Relaxed structures from a DFT study of these cases:
- an O vacancy with added F near the interface of amorphous Al2O3 on bixbyite In2O3(001)
- an O vacancy near the interface of amorphous Al2O3 on bixbyite In2O3(001)

They can include metastable forms and reference structures, such as a clean host or a free molecule. Learned potentials proposed many of the starting structures, and made any amorphous part.

A periodic cell (Al44FIn48O137, charge +1), relaxed in r2SCAN:
230
Lattice="10.1571 0 0 0 10.1571 0 0 0 26.5713" pbc="T T T"
O 9.573 3.223 0.002
O 6.475 4.022 0.117
O 1.952 4.503 0.275
O 3.862 9.466 0.342
In 2.664 7.77 0.956
In 7.856 2.684 1.122
In 0.074 4.949 1.098
In 7.589 7.747 1.14
In 0.196 9.825 1.06
In 5.275 0.564 1.248
In 2.693 2.777 1.239
In 5.345 5.427 1.27
O 9.303 1.234 2.088
O 1.189 6.437 2.138
O 6.296 9.091 2.131
O 4.189 4.028 2.226
O 3.995 6.79 2.332
O 1.706 9.173 2.408
O 3.65 1.334 2.543
O 8.72 4.128 2.487
O 6.784 6.338 2.527
O 9.061 8.654 2.462
O 6.49 1.736 2.622
O 1.355 3.634 2.68
In 7.816 0.118 3.321
In 2.644 5.246 3.315
In 0.47 7.764 3.649
In 9.961 2.673 3.683
In 5.505 7.763 3.67
In 4.907 2.677 3.763
In 2.648 0.157 3.991
In 7.782 5.227 4.065
O 1.336 1.708 4.832
O 6.431 3.683 4.828
O 9.095 6.815 4.803
O 3.991 8.73 4.757
O 8.728 1.272 4.867
O 3.646 4.145 4.903
O 1.72 6.361 4.881
O 6.777 9.196 4.854
O 6.308 6.445 5.237
O 1.236 9.114 5.209
O 4.085 1.34 5.277
O 9.198 4.035 5.264
In 0.142 0.502 6.221
In 2.673 2.714 6.219
In 7.766 2.701 6.228
In 5.208 4.908 6.236
In 0.148 5.594 6.221
In 2.66 7.786 6.215
In 7.743 7.787 6.207
In 5.217 9.973 6.205
O 6.325 1.37 7.183
O 1.259 4.06 7.206
O 4.092 6.452 7.2
O 9.171 9.129 7.177
O 3.631 9.217 7.546
O 1.706 1.293 7.581
O 9.104 1.736 7.644
O 6.788 4.136 7.559
O 8.722 6.373 7.555
O 6.402 8.758 7.628
O 4.013 3.674 7.671
O 1.328 6.829 7.652
In 7.741 0.176 8.399
In 2.677 5.257 8.425
In 0.491 2.714 8.754
In 5.564 2.72 8.766
In 4.853 7.811 8.75
In 9.938 7.801 8.754
In 2.673 0.188 9.1
In 7.757 5.263 9.085
O 6.783 1.299 9.945
O 4.01 1.76 9.932
O 9.112 3.687 9.859
O 6.403 6.843 9.854
O 1.313 8.784 9.885
O 8.711 9.231 9.941
O 1.713 4.145 9.982
O 3.624 6.399 9.966
O 6.36 4.082 10.31
O 9.175 6.458 10.336
O 4.08 9.18 10.323
O 1.25 1.386 10.361
In 5.19 0.572 11.32
In 2.675 2.706 11.34
In 7.784 2.726 11.261
In 0.145 4.906 11.272
In 5.237 5.622 11.272
In 2.665 7.848 11.279
In 7.718 7.812 11.276
In 0.107 10.018 11.295
O 4.125 4.063 12.183
O 6.278 9.168 12.217
O 1.221 6.462 12.319
O 9.176 1.392 12.355
O 8.77 4.138 12.621
O 6.423 1.857 12.653
O 6.777 6.384 12.651
O 4.009 6.909 12.675
O 9.075 8.789 12.658
O 1.676 9.218 12.67
O 1.373 3.687 12.762
O 3.636 1.356 12.862
In 7.668 0.168 13.427
In 2.711 5.314 13.372
In 0.396 7.77 13.788
In 4.929 2.814 13.859
In 9.991 2.767 13.892
In 5.482 7.81 13.861
In 7.941 5.33 14.126
In 2.585 0.101 14.265
O 3.981 4.497 14.807
O 8.97 6.985 14.919
O 6.908 9.004 14.867
O 1.085 1.454 15.042
O 4.144 9.056 15.011
O 8.682 1.251 15.136
O 6.732 3.687 15.096
O 5.792 1.321 15.237
O 2.03 6.33 15.23
O 9.391 4.211 15.35
O 6.357 6.388 15.425
O 1.058 8.947 15.452
Al 7.253 2.088 15.774
Al 7.752 7.875 15.859
Al 10.135 0.267 15.978
Al 4.803 0.149 16.094
O 3.354 1.173 16.257
Al 6.086 4.862 16.289
Al 3.09 4.997 16.271
O 1.675 3.89 16.381
Al 1.641 7.429 16.607
F 8.947 9.24 16.551
Al 1.935 2.1 16.724
Al 0.134 4.806 16.728
O 4.688 4.144 17.117
O 7.521 4.936 17.445
O 0.21 6.523 17.38
O 0.602 1.069 17.48
O 7.339 2.064 17.545
O 7.237 7.72 17.523
O 2.9 6.192 17.592
O 5.572 9.867 17.608
O 1.547 8.599 17.98
O 9.824 3.914 18.288
O 2.493 2.776 18.441
Al 8.059 3.478 18.384
Al 4.217 3.208 18.531
Al 7.718 6.367 18.486
Al 6.542 0.796 18.719
Al 5.882 8.274 18.656
Al 0.249 7.672 18.956
O 4.163 7.939 19.087
Al 0.739 0.605 19.204
Al 2.672 8.76 19.327
O 5.055 1.825 19.378
Al 1.12 3.524 19.353
Al 3.317 6.159 19.359
O 6.272 6.567 19.454
O 4.341 4.575 19.641
O 9.006 6.75 19.647
O 9.792 9.372 19.616
O 2.483 0.293 19.726
O 6.99 3.834 19.716
O 6.79 9.408 19.671
O 7.774 1.397 20.041
O 0.307 2.107 20.108
O 1.738 7.372 20.105
O 1.9 4.896 20.168
Al 6.051 5.184 20.532
Al 8.27 9.739 20.669
Al 3.924 1.028 20.761
Al 6.491 2.498 20.909
O 3.937 6.292 21.175
Al 3.682 4.255 21.403
Al 8.587 6.688 21.412
Al 9.233 2.2 21.494
O 3.081 2.489 21.473
Al 1.7 6.144 21.643
O 5.511 1.198 21.732
O 3.699 9.481 21.748
O 5.434 3.941 21.762
O 7.305 5.586 21.773
O 7.905 8.3 21.825
O 9.186 0.475 21.998
O 7.737 2.87 22.116
O 10.101 6.054 22.07
Al 3.954 7.729 22.225
O 0.128 3.345 22.408
O 2.454 4.658 22.659
Al 1.798 2.842 22.786
O 2.33 7.407 22.827
O 1.484 0.974 22.949
Al 6.955 4.179 23.107
Al 2.915 10.147 23.196
Al 10.154 0.07 23.411
Al 10.014 4.865 23.445
Al 6.94 8.262 23.361
Al 5.725 1.163 23.479
O 5.219 7.68 23.455
O 0.087 8.569 23.967
O 6.886 9.991 23.98
O 4.096 0.913 24.108
O 6.157 2.705 24.163
O 8.457 4.618 24.178
O 6.134 5.341 24.185
O 7.946 7.325 24.435
Al 1.731 7.704 24.541
O 1.548 3.212 24.558
O 0.846 5.89 24.594
O 2.492 9.341 24.651
O 9.47 1.054 24.776
Al 4.832 6.309 24.895
Al 2.313 4.894 25.176
O 4.086 4.556 25.272
Al 7.499 5.742 25.279
Al 7.913 0.336 25.378
O 3.131 6.791 25.414
Al 9.442 7.741 25.399
Al 0.438 2.257 25.574
Al 5.262 3.26 25.573
Al 3.221 0.468 25.747
O 6.008 6.715 26.286
O 0.875 8.073 26.328
O 8.597 9.126 26.299
O 4.213 2 26.425
O 1.588 1.181 26.499
O 6.932 1.163 26.516
O 8.785 6.32 26.555

A periodic cell (Al44FIn48O137, charge +1), relaxed in r2SCAN:
230
Lattice="10.1571 0 0 0 10.1571 0 0 0 26.5713" pbc="T T T"
O 9.612 3.22 -0.002
O 6.527 4.027 0.081
O 1.992 4.519 0.288
O 3.892 9.461 0.338
In 2.691 7.767 0.953
In 7.888 2.68 1.111
In 0.1 4.947 1.09
In 7.606 7.727 1.127
In 0.218 9.815 1.054
In 5.304 0.561 1.242
In 2.723 2.774 1.228
In 5.358 5.413 1.242
O 9.325 1.225 2.084
O 1.205 6.432 2.143
O 6.317 9.079 2.123
O 4.218 4.02 2.223
O 4.013 6.779 2.324
O 1.724 9.164 2.407
O 3.672 1.325 2.539
O 8.741 4.12 2.483
O 6.792 6.324 2.516
O 9.077 8.643 2.458
O 6.513 1.732 2.618
O 1.379 3.62 2.678
In 7.832 0.106 3.312
In 2.658 5.239 3.307
In 0.479 7.755 3.646
In 9.975 2.667 3.675
In 5.514 7.755 3.656
In 4.922 2.666 3.758
In 2.659 0.152 3.984
In 7.789 5.217 4.054
O 1.342 1.697 4.831
O 6.436 3.676 4.827
O 9.098 6.807 4.8
O 3.998 8.719 4.757
O 6.783 9.19 4.849
O 8.736 1.263 4.861
O 3.653 4.136 4.897
O 1.727 6.35 4.883
O 6.309 6.436 5.228
O 1.241 9.107 5.207
O 4.088 1.333 5.276
O 9.201 4.026 5.261
In 0.141 0.491 6.214
In 2.672 2.708 6.212
In 7.768 2.691 6.22
In 5.206 4.904 6.227
In 0.146 5.588 6.215
In 2.66 7.779 6.212
In 7.739 7.777 6.199
In 5.216 9.96 6.199
O 6.322 1.36 7.178
O 1.257 4.053 7.201
O 4.089 6.446 7.201
O 9.166 9.12 7.176
O 1.701 1.286 7.582
O 9.098 1.722 7.64
O 6.778 4.124 7.555
O 8.711 6.363 7.551
O 6.392 8.744 7.628
O 3.622 9.213 7.555
O 4.005 3.668 7.665
O 1.32 6.828 7.656
In 7.733 0.164 8.392
In 2.671 5.252 8.418
In 0.484 2.703 8.746
In 5.551 2.71 8.754
In 4.833 7.811 8.757
In 9.921 7.792 8.751
In 2.658 0.185 9.107
In 7.734 5.256 9.078
O 9.098 3.678 9.84
O 6.761 1.282 9.937
O 3.994 1.767 9.938
O 6.375 6.835 9.862
O 1.288 8.781 9.902
O 8.691 9.221 9.942
O 1.704 4.133 9.971
O 3.599 6.4 9.968
O 6.335 4.073 10.311
O 9.141 6.446 10.324
O 4.048 9.179 10.345
O 1.237 1.378 10.371
In 7.769 2.702 11.234
In 0.139 4.907 11.243
In 5.164 0.581 11.322
In 2.656 2.716 11.342
In 5.197 5.612 11.271
In 2.619 7.843 11.294
In 7.695 7.797 11.27
In 0.094 9.998 11.307
O 4.087 4.081 12.217
O 6.248 9.169 12.218
O 9.162 1.373 12.341
O 1.177 6.468 12.279
O 6.405 1.858 12.649
O 8.77 4.101 12.577
O 6.724 6.384 12.664
O 3.958 6.907 12.679
O 9.043 8.759 12.653
O 1.639 9.217 12.75
O 1.359 3.696 12.764
O 3.595 1.369 12.878
In 7.663 0.145 13.416
In 2.633 5.354 13.43
In 4.886 2.836 13.844
In 0.343 7.761 13.844
In 5.393 7.874 13.814
In 9.998 2.744 13.869
In 7.923 5.268 14.046
In 2.527 0.154 14.313
O 3.918 4.538 14.841
O 8.857 6.914 14.904
O 6.898 8.984 14.875
O 6.692 3.737 15.041
O 4.102 9.1 15.029
O 8.651 1.254 15.083
O 1.051 1.492 15.117
O 1.78 6.559 15.08
O 5.779 1.352 15.214
O 9.37 4.17 15.335
O 6.2 6.389 15.444
O 0.661 9.007 15.593
Al 7.245 2.146 15.693
Al 7.503 7.635 15.75
Al 4.828 0.176 16.118
Al 10 0.393 16.125
O 3.36 1.187 16.27
O 1.675 3.925 16.344
Al 6.108 4.859 16.315
Al 3.187 4.861 16.409
Al 1.519 7.47 16.586
Al 1.949 2.128 16.745
Al 0.124 4.819 16.697
O 4.737 4.091 17.137
F 8.61 10.031 17.267
O 7.405 2.139 17.437
O 7.579 4.967 17.397
O 0.173 6.526 17.399
O 2.89 6.175 17.544
O 7.364 7.729 17.462
O 0.661 1.143 17.559
O 5.727 9.86 17.562
O 1.598 8.599 17.968
Al 8.099 3.494 18.336
O 9.856 3.931 18.273
Al 7.195 0.507 18.362
O 2.53 2.859 18.416
Al 7.842 6.394 18.454
Al 4.269 3.204 18.603
Al 5.958 8.249 18.633
Al 0.319 7.699 19.006
O 4.228 7.943 19.038
Al 0.818 0.645 19.268
Al 1.147 3.563 19.347
Al 2.747 8.785 19.299
Al 3.317 6.177 19.351
O 6.35 6.539 19.38
O 5.035 1.911 19.497
O 7.011 3.804 19.643
O 4.371 4.634 19.633
O 7.043 9.282 19.562
O 2.56 0.315 19.71
O 9.073 6.781 19.668
O 9.931 9.377 19.699
O 7.904 1.33 19.891
O 1.815 7.389 20.087
O 0.385 2.151 20.153
O 1.918 4.923 20.165
Al 6.121 5.149 20.475
Al 6.524 2.366 20.732
Al 8.369 9.71 20.696
Al 4 1.054 20.764
O 3.912 6.325 21.179
Al 3.742 4.267 21.423
Al 8.636 6.69 21.421
Al 9.299 2.22 21.519
O 3.135 2.495 21.523
O 5.608 1.121 21.72
O 5.476 3.962 21.741
O 7.361 5.571 21.721
Al 1.768 6.152 21.655
O 3.723 9.482 21.745
O 7.957 8.297 21.852
O 9.219 0.495 22.017
O 7.743 2.842 21.99
O 10.155 6.064 22.072
Al 3.974 7.746 22.237
O 0.165 3.351 22.459
O 2.498 4.67 22.672
Al 1.847 2.853 22.807
O 2.351 7.427 22.843
O 1.512 0.98 22.957
Al 6.959 4.148 23.03
Al 2.949 0.001 23.19
Al 0.034 0.069 23.426
Al 10.033 4.882 23.444
Al 6.976 8.25 23.375
Al 5.783 1.143 23.46
O 5.251 7.678 23.455
O 0.109 8.565 23.976
O 6.933 9.972 23.996
O 4.151 0.9 24.101
O 6.204 2.692 24.133
O 8.469 4.589 24.14
O 6.154 5.322 24.146
O 7.978 7.289 24.433
Al 1.759 7.716 24.548
O 1.623 3.199 24.584
O 0.861 5.884 24.609
O 2.514 9.356 24.651
O 9.51 1.046 24.795
Al 4.865 6.299 24.874
Al 2.349 4.898 25.183
O 4.126 4.555 25.288
Al 7.517 5.693 25.261
Al 7.953 0.321 25.387
O 3.16 6.786 25.402
Al 9.469 7.709 25.397
Al 5.308 3.253 25.543
Al 0.483 2.252 25.576
Al 3.262 0.469 25.74
O 6.033 6.7 26.27
O 0.906 8.063 26.33
O 8.625 9.101 26.299
O 4.256 1.998 26.417
O 1.626 1.178 26.511
O 6.969 1.155 26.517
O 8.807 6.294 26.551

A periodic cell (Al44FIn48O137, charge +1), relaxed in HSE06:
230
Lattice="10.1571 0 0 0 10.1571 0 0 0 26.5713" pbc="T T T"
O 9.561 3.226 0.023
O 6.433 3.984 0.176
O 1.942 4.482 0.275
O 3.857 9.484 0.367
In 2.67 7.786 0.975
In 7.853 2.68 1.139
In 0.081 4.94 1.116
In 0.198 9.834 1.083
In 7.606 7.752 1.158
In 5.281 0.567 1.26
In 2.704 2.783 1.256
In 5.358 5.431 1.292
O 9.305 1.236 2.108
O 6.306 9.09 2.14
O 4.184 4.043 2.249
O 1.192 6.433 2.151
O 4.002 6.795 2.338
O 1.704 9.178 2.424
O 8.726 4.127 2.501
O 6.793 6.346 2.54
O 9.068 8.662 2.482
O 3.656 1.342 2.559
O 6.488 1.726 2.639
O 1.361 3.635 2.692
In 7.82 0.124 3.336
In 2.646 5.248 3.328
In 9.969 2.676 3.696
In 0.476 7.764 3.66
In 5.515 7.771 3.679
In 4.911 2.684 3.774
In 2.657 0.162 4.004
In 7.79 5.23 4.076
O 1.344 1.709 4.845
O 6.436 3.688 4.837
O 9.104 6.815 4.815
O 4.002 8.736 4.766
O 8.74 1.279 4.875
O 3.654 4.147 4.918
O 1.726 6.367 4.888
O 6.784 9.198 4.863
O 6.317 6.448 5.242
O 1.248 9.119 5.215
O 4.093 1.344 5.286
O 9.202 4.041 5.273
In 0.151 0.506 6.227
In 2.683 2.717 6.23
In 7.774 2.706 6.234
In 5.215 4.913 6.242
In 0.155 5.597 6.229
In 2.669 7.79 6.22
In 7.751 7.791 6.214
In 5.226 9.979 6.213
O 6.338 1.373 7.188
O 1.27 4.065 7.213
O 4.097 6.455 7.205
O 9.177 9.135 7.18
O 1.714 1.299 7.589
O 9.115 1.739 7.646
O 6.795 4.14 7.563
O 8.731 6.38 7.562
O 6.408 8.766 7.631
O 3.642 9.219 7.551
O 4.024 3.682 7.677
O 1.334 6.831 7.653
In 7.751 0.182 8.4
In 2.685 5.263 8.429
In 0.499 2.72 8.757
In 5.574 2.727 8.768
In 4.861 7.815 8.752
In 9.947 7.806 8.754
In 2.682 0.191 9.103
In 7.767 5.267 9.087
O 6.793 1.311 9.941
O 4.021 1.762 9.934
O 9.122 3.693 9.863
O 6.41 6.845 9.854
O 1.321 8.789 9.888
O 8.723 9.234 9.934
O 1.717 4.152 9.982
O 3.634 6.408 9.965
O 6.372 4.089 10.308
O 9.184 6.461 10.334
O 4.084 9.185 10.322
O 1.263 1.391 10.359
In 5.201 0.578 11.313
In 2.685 2.715 11.336
In 7.79 2.734 11.262
In 0.154 4.912 11.274
In 5.245 5.626 11.269
In 7.727 7.817 11.267
In 2.674 7.853 11.28
In 0.116 10.026 11.288
O 4.131 4.073 12.18
O 6.295 9.179 12.204
O 1.233 6.465 12.33
O 9.181 1.397 12.351
O 6.43 1.858 12.648
O 8.781 4.142 12.62
O 6.784 6.391 12.642
O 9.083 8.8 12.641
O 4.018 6.911 12.673
O 1.682 9.223 12.665
O 1.38 3.692 12.754
O 3.644 1.364 12.857
In 7.679 0.172 13.42
In 2.724 5.315 13.375
In 0.392 7.785 13.772
In 5.496 7.819 13.842
In 4.934 2.807 13.855
In 10.004 2.77 13.888
In 7.947 5.328 14.121
In 2.596 0.102 14.257
O 3.971 4.465 14.805
O 6.922 8.995 14.846
O 8.973 6.984 14.895
O 1.089 1.444 15.032
O 4.166 9.074 14.984
O 8.688 1.251 15.129
O 6.744 3.689 15.099
O 5.801 1.33 15.241
O 2.053 6.31 15.239
O 9.404 4.21 15.341
O 6.37 6.379 15.412
O 1.068 8.932 15.438
Al 7.264 2.09 15.776
Al 7.753 7.863 15.844
Al 10.149 0.258 15.971
Al 4.812 0.153 16.088
O 3.357 1.165 16.239
Al 6.099 4.861 16.29
Al 3.093 4.988 16.271
O 1.68 3.878 16.387
F 8.956 9.233 16.53
Al 1.643 7.407 16.606
Al 1.946 2.091 16.721
Al 0.141 4.796 16.725
O 4.697 4.152 17.12
O 0.211 6.513 17.373
O 0.62 1.057 17.473
O 7.35 2.066 17.549
O 7.526 4.939 17.452
O 7.233 7.714 17.512
O 2.899 6.182 17.596
O 5.575 9.874 17.609
O 1.553 8.587 17.97
O 9.83 3.91 18.285
O 2.508 2.769 18.439
Al 8.066 3.48 18.382
Al 4.228 3.218 18.538
Al 7.725 6.374 18.486
Al 6.547 0.801 18.723
Al 5.89 8.278 18.654
Al 0.259 7.67 18.954
O 4.172 7.935 19.085
Al 0.752 0.601 19.2
Al 1.131 3.519 19.346
Al 2.679 8.752 19.314
O 5.063 1.832 19.385
Al 3.309 6.155 19.361
O 6.287 6.57 19.462
O 4.356 4.587 19.645
O 9.014 6.757 19.644
O 9.806 9.372 19.611
O 2.493 0.28 19.726
O 7.006 3.828 19.72
O 6.808 9.411 19.66
O 7.779 1.395 20.055
O 0.311 2.103 20.095
O 1.741 7.373 20.097
O 1.914 4.892 20.156
Al 6.076 5.176 20.529
Al 8.286 9.738 20.665
Al 3.924 1.032 20.769
Al 6.492 2.499 20.917
O 3.895 6.301 21.181
Al 3.683 4.26 21.397
Al 8.604 6.688 21.413
Al 9.23 2.197 21.483
O 3.081 2.493 21.473
Al 1.726 6.152 21.643
O 5.507 1.209 21.741
O 5.439 3.954 21.762
O 7.323 5.584 21.773
O 7.916 8.302 21.824
O 3.702 9.493 21.767
O 9.204 0.475 21.997
O 7.737 2.865 22.124
O 10.122 6.059 22.067
Al 3.951 7.738 22.235
O 0.126 3.349 22.383
O 2.45 4.656 22.65
Al 1.79 2.853 22.778
O 2.334 7.418 22.839
O 1.494 0.989 22.973
Al 6.975 4.185 23.115
Al 2.925 0.004 23.213
Al 0.003 0.088 23.423
Al 10.051 4.866 23.444
O 5.232 7.676 23.447
Al 6.945 8.278 23.357
Al 5.728 1.179 23.488
O 0.104 8.592 23.988
O 6.889 10.003 23.986
O 4.104 0.926 24.125
O 6.163 2.716 24.178
O 8.482 4.647 24.173
O 6.156 5.344 24.201
O 7.959 7.364 24.442
O 1.501 3.251 24.544
O 0.863 5.912 24.599
Al 1.745 7.713 24.553
O 2.512 9.347 24.664
O 9.467 1.066 24.786
Al 4.843 6.3 24.909
Al 2.313 4.909 25.189
O 4.085 4.558 25.259
Al 7.528 5.787 25.26
Al 7.917 0.34 25.389
O 3.145 6.795 25.434
Al 9.459 7.767 25.415
Al 0.432 2.276 25.584
Al 5.258 3.262 25.586
Al 3.221 0.479 25.763
O 6.023 6.701 26.298
O 0.89 8.092 26.349
O 8.61 9.14 26.321
O 4.208 2.003 26.441
O 1.586 1.201 26.505
O 6.938 1.154 26.535
O 8.796 6.34 26.558
